Relaxed structures: Im-3m Na(100) on Cmcm ZrGe2(001)

8 cells of Na(100) on 5 of ZrGe2(001), with [02-1] along [310]; the film is strained by +1.8% and +1.1% in the plane and −1.5% along its normal. The learned potential PET-MAD placed the film on the substrate, for up to three pairs of terminations. DFT then relaxed up to 6 Å on each side of the interface, with the rest of the substrate held and the rest of the film rigid, and the same atoms of each slab alone.

The interface (Ge70Na48Zr35), relaxed in r2SCAN+rVV10:
153
Lattice="5.715 7.5654 0 -13.3349 7.5654 0 0 0 38.4" pbc="T T F"
Ge -11.424 7.036 7.401
Ge -7.614 7.036 7.401
Ge -3.804 7.036 7.401
Ge 0.006 7.036 7.401
Ge 3.816 7.036 7.401
Ge -5.708 3.733 7.554
Ge -1.898 3.733 7.554
Ge 1.912 3.733 7.554
Ge -7.612 11.298 7.554
Ge -3.803 11.298 7.554
Zr 0.001 1.551 7.677
Zr -9.524 9.117 7.677
Zr -5.714 9.117 7.677
Zr -1.904 9.117 7.677
Zr 1.906 9.117 7.677
Ge -3.806 3.799 9.325
Ge 0.004 3.799 9.325
Ge -9.521 11.365 9.325
Ge -5.71 11.365 9.325
Ge -1.901 11.365 9.325
Zr -9.523 5.997 9.35
Zr -5.713 5.997 9.35
Zr -1.903 5.997 9.35
Zr 1.907 5.997 9.35
Zr -7.618 13.562 9.35
Ge -11.43 8.424 9.495
Ge -7.62 8.424 9.495
Ge -3.81 8.424 9.495
Ge 0 8.424 9.495
Ge 3.81 8.424 9.495
Ge -5.712 3.803 11.304
Ge -1.902 3.803 11.304
Ge 1.908 3.803 11.304
Ge -11.429 6.661 11.31
Ge -7.619 6.661 11.31
Ge -3.809 6.661 11.31
Ge 0.001 6.661 11.31
Ge 3.811 6.661 11.31
Ge -7.617 11.368 11.304
Ge -3.807 11.368 11.304
Zr -0.001 1.632 11.355
Zr -9.525 9.197 11.355
Zr -5.715 9.197 11.355
Zr -1.905 9.197 11.355
Zr 1.905 9.197 11.355
Ge -3.81 3.788 13.193
Ge 0 3.788 13.193
Zr -9.525 5.966 13.193
Zr -5.715 5.966 13.193
Zr -1.905 5.966 13.193
Zr 1.905 5.966 13.193
Ge -11.43 8.439 13.193
Ge -7.62 8.439 13.193
Ge -3.81 8.439 13.193
Ge 0 8.439 13.193
Ge 3.81 8.439 13.193
Ge -9.525 11.353 13.193
Ge -5.715 11.353 13.193
Ge -1.905 11.353 13.193
Zr -7.62 13.532 13.193
Zr 0.003 1.624 15.037
Zr -9.513 9.18 15.046
Zr 1.906 9.191 15.042
Ge -5.725 3.8 15.102
Ge -1.909 3.804 15.09
Ge 1.908 3.795 15.089
Ge -11.427 6.654 15.094
Ge -7.615 6.653 15.108
Ge -3.818 6.654 15.114
Ge -0.012 6.668 15.101
Ge 3.813 6.655 15.088
Zr -5.71 9.175 15.063
Zr -1.924 9.182 15.053
Ge -7.614 11.354 15.093
Ge -3.827 11.358 15.099
Ge -11.42 8.449 16.847
Ge -0.012 8.49 16.849
Ge 3.821 8.451 16.841
Ge -7.61 8.42 16.894
Ge -3.821 8.403 16.919
Ge -0.016 3.812 17.03
Zr 1.903 5.971 17.047
Ge -9.514 11.367 17.04
Ge -3.795 3.812 17.05
Zr -9.532 5.968 17.081
Zr -5.725 5.956 17.113
Zr -1.92 5.971 17.102
Ge -5.73 11.364 17.067
Ge -1.95 11.365 17.05
Zr -7.625 13.528 17.068
Zr 0.017 1.534 18.628
Zr 1.919 9.101 18.628
Zr -9.522 9.107 18.653
Zr -5.727 9.116 18.712
Zr -1.919 9.095 18.691
Ge -5.747 3.608 18.785
Ge 1.903 3.671 18.779
Ge -1.881 3.635 18.889
Ge -11.441 7.025 18.896
Ge 3.81 7.05 18.898
Ge 0.021 7.07 18.873
Ge -7.631 11.222 18.889
Ge -3.86 11.249 18.891
Ge -7.626 6.988 18.968
Ge -3.842 7.013 19.055
Na 1.9 5.851 20.704
Na -1.494 5.861 20.835
Na -7.693 13.454 20.784
Na -4.061 4.462 20.89
Na -1.83 11.799 21.004
Na -9.695 6.657 21.098
Na 1.808 2.461 21.442
Na -1.886 1.577 21.475
Na -6.132 7.13 21.569
Na 0.246 8.973 21.701
Na -5.163 11.189 21.69
Na -8.215 10.014 21.937
Na -3.197 8.406 22.051
Na -0.435 4.091 23.45
Na -12.366 7.626 23.492
Na 3.274 5.859 23.58
Na -3.818 5.106 24.478
Na -9.009 6.812 24.602
Na -1.733 10.797 24.575
Na 0.052 7.185 24.757
Na -5.533 8.779 24.803
Na -7.106 12.159 24.832
Na -1.934 1.373 25.048
Na -10.917 10.455 25.032
Na -0.715 4.047 27.03
Na -6.43 5.939 27.03
Na 3.095 5.939 27.03
Na -12.145 7.83 27.03
Na -2.62 7.83 27.03
Na -8.335 9.721 27.03
Na 1.19 9.721 27.03
Na -4.525 11.613 27.03
Na -1.679 1.195 29.081
Na 2.131 3.087 29.081
Na -3.584 4.978 29.081
Na -9.299 6.869 29.081
Na 0.226 6.869 29.081
Na -5.489 8.761 29.081
Na -1.679 10.652 29.081
Na -7.394 12.543 29.081
Na -0.726 4.036 31.139
Na -6.441 5.928 31.139
Na 3.084 5.928 31.139
Na -12.156 7.819 31.139
Na -2.631 7.819 31.139
Na -8.346 9.71 31.139
Na 1.179 9.71 31.139
Na -4.536 11.602 31.139

The strained slab of Im-3m Na(100) alone (Na48), relaxed in r2SCAN+rVV10:
48
Lattice="5.715 7.5654 0 -13.3349 7.5654 0 0 0 24" pbc="T T F"
Na -1.675 1.209 6.858
Na 2.136 3.101 6.881
Na -3.596 4.986 6.862
Na -9.295 6.889 6.866
Na 0.235 6.879 6.86
Na -5.498 8.769 6.871
Na -1.684 10.662 6.866
Na -7.395 12.551 6.873
Na -0.727 4.054 8.957
Na -6.452 5.941 8.972
Na 3.087 5.949 8.969
Na -12.167 7.83 8.958
Na -2.632 7.822 8.958
Na -8.351 9.724 8.976
Na 1.178 9.713 8.961
Na -4.536 11.613 8.965
Na -1.679 1.218 10.993
Na 2.122 3.1 10.985
Na -3.588 4.984 10.988
Na -9.311 6.884 10.987
Na 0.223 6.881 10.994
Na -5.485 8.774 10.992
Na -1.682 10.66 10.986
Na -7.396 12.558 10.99
Na -0.728 4.045 13.033
Na -6.443 5.937 13.033
Na 3.082 5.937 13.033
Na -12.158 7.828 13.033
Na -2.633 7.828 13.033
Na -8.348 9.719 13.033
Na 1.177 9.719 13.033
Na -4.538 11.611 13.033
Na -1.693 1.194 15.084
Na 2.117 3.085 15.084
Na -3.598 4.976 15.084
Na -9.313 6.867 15.084
Na 0.212 6.867 15.084
Na -5.503 8.759 15.084
Na -1.693 10.65 15.084
Na -7.408 12.542 15.084
Na -0.74 4.035 17.142
Na -6.455 5.926 17.142
Na 3.07 5.926 17.142
Na -12.17 7.817 17.142
Na -2.645 7.817 17.142
Na -8.36 9.709 17.142
Na 1.165 9.709 17.142
Na -4.55 11.6 17.142
